Crystal record: ScBi2Se3SCl (Cm)

ScBi2Se3SCl was derived from ScBi2S4Cl (C2/m; itself a constructed crystal) by replacing 75% of the S by Se in an ordered pattern.

We optimised the atoms and lattice with plane-wave PBEsol in VASP, keeping the symmetry. We then ran the hybrid HSE06 (VASP), r2SCAN (GPAW) and rMS-RPBEl (VASP) on the result.

Computing times, on virtual CPUs of a shared Intel Xeon server
Method | k-points | One run
PBEsol (VASP) | 7×7×7 | not given
r2SCAN (GPAW) | 7×7×7 | 14 min on 8 CPUs
rMS-RPBEl (VASP) | 7×7×7 | not given
HSE06 (VASP) | 4×4×4 | not given
One run is the wall time to compute the 8-atom cell from scratch, at fixed geometry with those k-points, plus any analysis of its bands, orbitals and charges, which differs between methods.

Spin-orbit coupling is left out of the properties listed below, though the crystal holds Bi. The formation energy's elemental references include the S8 molecule. rMS-RPBEl is a regularised meta-GGA “made simple”, meant for molecules on metals. rMS-RPBEl typically makes a semiconductor's gap 0.8 eV too narrow.

The crystal is monoclinic (Cm). Its primitive cell in extended XYZ format, in Å:
8
Lattice="0 -3.9173 0 -6.2286 1.9587 -0.3831 -1.9798 1.9587 -8.0803" pbc="T T T"
Se -1.408 -1.959 -5.46
Se -6.768 1.959 -2.97
Se -4.473 0 -0.763
S -3.726 0 -7.758
Cl -4.074 0 -4.243
Sc -2.077 1.959 -8.051
Bi -2.493 -1.959 -2.313
Bi -5.69 1.959 -6.145

Sc has 2 S at 2.58 and 4 Se at 2.65 to 2.73 Å.

Property | Method and value
Band gap (eV) | PBEsol gives 1.14, HSE06 gives 1.99, r2SCAN gives 1.61, rMS-RPBEl gives 1.47
Formation energy (eV/atom) | PBEsol gives −0.921
Volume per atom (Å³) | PBEsol gives 24.27
Harmonic-mean electron mass (m_e) | PBEsol gives 0.208
Harmonic-mean hole mass (m_e) | PBEsol gives 0.54

In PBEsol the gap is indirect; the valence edge is mainly Se p. The machine-learned potential PET-OMat-S has no result, as it relaxes the crystal to another structure.